Relaxed structures: P42/mnm MgH2(110) on P63/mmc MoSe2(0001)

2 cells of MgH2(110) on 4 of MoSe2(0001), with [001] along [1-100]; the film is strained by +4.8% and −4.1% in the plane and +0.6% along its normal. The learned potential PET-MAD placed the film on the substrate, for up to three pairs of terminations. DFT then relaxed up to 6 Å on each side of the interface, with the rest of the substrate held and the rest of the film rigid, and the same atoms of each slab alone.

The interface (48 H, 24 Mg, 16 Mo and 32 Se atoms), relaxed in r2SCAN+rVV10:
120
Lattice="0 5.733 0 -6.6199 0 0 0 0 57.6" pbc="T T F"
Se -4.96 0.955 6.939
Se -1.65 0.955 6.939
Se -6.615 3.822 6.939
Se -3.305 3.822 6.939
Mo -6.617 1.91 8.593
Mo -3.307 1.91 8.593
Mo -4.962 4.777 8.593
Mo -1.652 4.777 8.593
Se -4.962 0.954 10.242
Se -1.653 0.954 10.242
Se -6.617 3.821 10.242
Se -3.307 3.821 10.242
Se -3.31 1.911 13.527
Se 0 1.911 13.527
Se -4.965 4.777 13.527
Se -1.655 4.777 13.527
Mo -4.965 0.956 15.186
Mo -1.655 0.956 15.186
Mo -3.31 3.822 15.186
Mo 0 3.822 15.186
Se -3.31 1.911 16.845
Se 0 1.911 16.845
Se -4.965 4.777 16.845
Se -1.655 4.777 16.845
Se -4.965 0.956 20.09
Se -1.655 0.956 20.09
Se -3.31 3.822 20.09
Se 0 3.822 20.09
Mo -3.31 1.911 21.749
Mo 0 1.911 21.749
Mo -4.965 4.777 21.749
Mo -1.655 4.777 21.749
Se -4.965 0.956 23.408
Se -1.655 0.956 23.408
Se -3.31 3.822 23.408
Se 0 3.822 23.408
Se -6.618 1.857 26.596
Se -3.31 1.859 26.594
Se -4.97 4.726 26.594
Se -1.663 4.724 26.596
Mo -1.653 0.901 28.246
Mo -0.007 3.768 28.247
Mo -4.963 0.902 28.253
Mo -3.318 3.768 28.253
Se -3.3 1.854 29.893
Se -0.002 1.857 29.915
Se -4.981 4.721 29.893
Se -1.659 4.724 29.915
H -4.096 0.267 32.233
H -4.199 3.133 32.231
H -2.076 1.693 33.3
H -6.218 4.56 33.299
H -6.203 1.666 33.398
Mg -4.157 1.695 33.364
H -2.091 4.533 33.398
Mg -4.137 4.561 33.363
Mg -0.854 0.245 33.536
Mg -0.82 3.112 33.536
H -4.147 0.252 34.721
H -4.148 3.119 34.721
H -0.841 0.24 35.418
H -0.832 3.107 35.418
Mg -4.146 0.24 36.633
Mg -4.146 3.106 36.633
H -5.456 1.673 36.668
H -2.834 1.673 36.666
Mg -0.833 1.673 36.691
H -5.458 4.54 36.667
H -2.836 4.54 36.668
Mg -0.839 4.539 36.691
H -0.837 0.24 37.915
H -0.837 3.106 37.915
H -4.145 0.241 38.6
H -4.145 3.107 38.6
Mg -0.838 0.24 39.848
H -6.158 1.667 39.841
Mg -4.147 1.676 39.849
Mg -0.838 3.106 39.848
H -6.158 4.534 39.841
Mg -4.147 4.543 39.849
H -2.135 1.68 39.855
H -2.135 4.546 39.855
H -4.146 0.24 41.095
H -4.146 3.106 41.095
H -0.835 0.241 41.78
H -0.835 3.107 41.78
Mg -4.148 0.24 43.027
H -5.445 1.68 43.034
H -2.848 1.667 43.02
Mg -0.837 1.676 43.028
Mg -4.148 3.106 43.027
H -5.445 4.546 43.034
H -2.848 4.534 43.02
Mg -0.837 4.543 43.028
H -0.837 0.24 44.274
H -0.837 3.106 44.274
H -4.145 0.241 44.959
H -4.145 3.107 44.959
H -6.151 1.671 46.19
Mg -4.15 1.674 46.165
H -2.151 1.671 46.194
H -6.151 4.537 46.19
Mg -4.15 4.541 46.165
H -2.151 4.538 46.194
Mg -0.841 0.238 46.266
Mg -0.841 3.104 46.266
H -4.15 0.239 47.416
H -4.15 3.105 47.416
H -0.834 0.234 48.194
H -0.834 3.1 48.194
Mg -4.151 0.241 49.269
Mg -4.151 3.107 49.269
H -5.388 1.674 49.502
H -2.918 1.673 49.5
H -5.388 4.541 49.502
H -2.918 4.539 49.5
Mg -0.84 1.672 49.6
Mg -0.84 4.539 49.6
H -0.836 0.24 50.726
H -0.836 3.106 50.726

The strained slab of P42/mnm MgH2(110) alone (48 H and 24 Mg atoms), relaxed in r2SCAN+rVV10:
72
Lattice="0 5.733 0 -6.6199 0 0 0 0 32" pbc="T T F"
H -4.148 0.223 6.71
H -4.146 3.091 6.709
Mg -4.148 1.657 7.843
Mg -4.146 4.523 7.844
H -6.22 1.657 7.915
H -2.075 1.657 7.919
H -6.22 4.524 7.915
H -2.075 4.524 7.92
Mg -0.837 0.224 8.159
Mg -0.837 3.09 8.159
H -4.144 0.224 9.24
H -4.144 3.09 9.241
H -0.835 0.224 10.013
H -0.835 3.091 10.013
Mg -4.145 0.225 11.172
H -5.456 1.658 11.231
H -2.833 1.658 11.227
Mg -4.144 3.091 11.172
H -5.456 4.524 11.231
H -2.833 4.525 11.228
Mg -0.834 1.658 11.276
Mg -0.834 4.525 11.276
H -0.833 0.225 12.479
H -0.833 3.092 12.479
H -4.141 0.226 13.164
H -4.141 3.093 13.164
Mg -0.834 0.225 14.411
H -6.154 1.653 14.404
Mg -4.143 1.662 14.412
H -2.131 1.665 14.418
Mg -0.834 3.092 14.411
H -6.154 4.519 14.404
Mg -4.143 4.528 14.412
H -2.131 4.532 14.418
H -4.142 0.225 15.658
H -4.142 3.092 15.658
H -0.831 0.226 16.343
H -0.831 3.093 16.343
Mg -4.144 0.225 17.591
H -5.441 1.665 17.597
H -2.844 1.653 17.584
Mg -0.833 1.662 17.592
Mg -4.144 3.092 17.591
H -5.441 4.532 17.597
H -2.844 4.519 17.584
Mg -0.833 4.528 17.592
H -0.833 0.225 18.837
H -0.833 3.092 18.837
H -4.141 0.226 19.523
H -4.141 3.093 19.523
Mg -4.146 1.66 20.728
Mg -4.146 4.526 20.728
Mg -0.836 0.223 20.829
H -6.147 1.656 20.753
H -2.147 1.657 20.757
Mg -0.836 3.09 20.829
H -6.147 4.522 20.753
H -2.147 4.523 20.757
H -4.146 0.224 21.98
H -4.146 3.091 21.98
H -0.83 0.219 22.757
H -0.83 3.086 22.757
Mg -4.147 0.226 23.832
Mg -4.147 3.093 23.832
H -5.384 1.66 24.066
H -2.914 1.658 24.063
H -5.384 4.526 24.066
H -2.914 4.524 24.063
Mg -0.836 1.658 24.163
Mg -0.836 4.524 24.163
H -0.833 0.225 25.289
H -0.833 3.092 25.289
